Relaxed surfaces of BiSbTeSe2 (R3m)

Miller indices refer to the conventional cell with roughly a = 4.1 Å, c = 29.6 Å. A slab's termination, or an adsorbate's site, needn't be the most stable one. Unless it was free, the lattice is the bulk crystal's, which may come from another functional.

A (0001) slab (2 Bi, 2 Sb, 4 Se and 2 Te atoms), relaxed in r2SCAN+rVV10 with the first 4 atoms held:
10
Lattice="4.1736 0 0 -2.0868 3.6144 0 0 0 31.4053" pbc="T T F"
Bi 0 0 12.686
Se 2.087 1.205 14.238
Te 0 2.41 17.167
Sb 0 0 18.899
Te 0 0 7.23
Sb 2.087 1.205 8.966
Se 0 2.41 10.776
Se 2.087 1.205 20.704
Bi 0 2.41 22.626
Se 0 0 24.157

A (11-20) slab (6 Bi, 6 Sb, 12 Se and 6 Te atoms), relaxed in r2SCAN+rVV10:
30
Lattice="7.2288 0 0 2.4096 9.9374 0 0 0 24.8939" pbc="T T F"
Te 7.432 6.532 7.077
Se 7.172 0.019 7.234
Se 2.269 3.38 7.213
Sb 5.124 8.129 7.241
Bi 4.559 1.977 7.289
Se 3.57 0.015 8.999
Sb 8.66 8.203 9.004
Bi 1 1.855 9.082
Te 3.789 6.475 9.121
Se 5.835 3.399 9.207
Se 2.351 3.406 11.447
Se 9.608 9.928 11.441
Te 7.27 6.335 11.463
Sb 4.916 8.02 11.549
Bi 4.757 1.875 11.569
Bi 1.142 1.875 13.325
Sb 8.53 8.02 13.345
Se 5.965 3.406 13.447
Te 3.656 6.335 13.431
Se 5.994 9.928 13.452
Se 2.221 3.399 15.687
Bi 4.614 1.855 15.812
Te 7.403 6.475 15.773
Se 7.185 0.015 15.895
Sb 5.046 8.203 15.89
Bi 0.945 1.977 17.605
Se 3.558 0.019 17.66
Se 5.884 3.38 17.681
Sb 8.738 8.129 17.652
Te 3.817 6.532 17.817

A (0 1 -1 11) slab (6 Bi, 6 Sb, 12 Se and 6 Te atoms), relaxed in r2SCAN+rVV10 with the first 12 atoms held:
30
Lattice="4.1736 0 0 2.0868 16.5647 0 0 0 28.0173" pbc="T T F"
Te 2.087 14.611 11.567
Se 2.087 8.998 12.114
Sb 2.087 0.049 12.23
Se 4.174 2.118 12.98
Te 4.174 11.719 13.735
Bi 2.087 4.211 13.763
Se 4.174 6.106 14.282
Sb 2.087 13.722 14.398
Se 4.174 15.791 15.148
Bi 4.174 1.319 15.932
Te 2.087 8.828 15.903
Se 2.087 3.214 16.451
Te 4.174 3.813 7.28
Sb 2.087 5.916 8.101
Se 4.174 7.825 8.682
Te 2.087 0.803 9.344
Bi 2.087 10.154 9.576
Sb 4.174 2.789 9.919
Se 4.174 11.879 9.978
Se 2.087 5.031 10.592
Bi 4.174 7.138 11.527
Sb 4.174 10.777 16.718
Se 2.087 12.948 17.426
Te 4.174 5.787 18.046
Bi 4.174 15.139 18.209
Se 4.174 0.468 18.648
Sb 2.087 7.651 18.552
Se 4.174 10.088 19.4
Bi 2.087 12.092 20.039
Se 4.174 14.035 20.716

A (01-18) slab (6 Bi, 6 Sb, 12 Se and 6 Te atoms), relaxed in r2SCAN+rVV10 with the first 10 atoms held:
30
Lattice="4.1736 0 0 0 13.8438 0 0 0 28.8523" pbc="T T F"
Te 0 13.394 12.419
Sb 2.087 1.632 12.76
Se 0 3.793 13.177
Bi 2.087 5.983 13.623
Se 0 7.936 13.839
Te 2.087 10.877 15.014
Sb 0 12.959 15.354
Se 2.087 1.276 15.772
Bi 0 3.466 16.217
Se 2.087 5.419 16.433
Te 0 4.637 7.309
Sb 2.087 6.824 7.784
Se 0 8.835 8.056
Bi 2.087 11.264 8.55
Se 0 13.043 8.701
Te 2.087 1.969 9.78
Sb 0 4.006 10.082
Se 2.087 6.385 10.378
Bi 0 8.6 10.945
Se 2.087 10.548 11.224
Te 0 8.356 17.754
Sb 2.087 10.412 18.18
Se 0 12.675 18.51
Bi 2.087 1.094 18.887
Se 0 3.032 19.038
Te 2.087 5.72 20.299
Sb 0 7.635 20.543
Se 2.087 10.199 20.911
Bi 0 12.296 21.224
Se 2.087 0.47 21.562
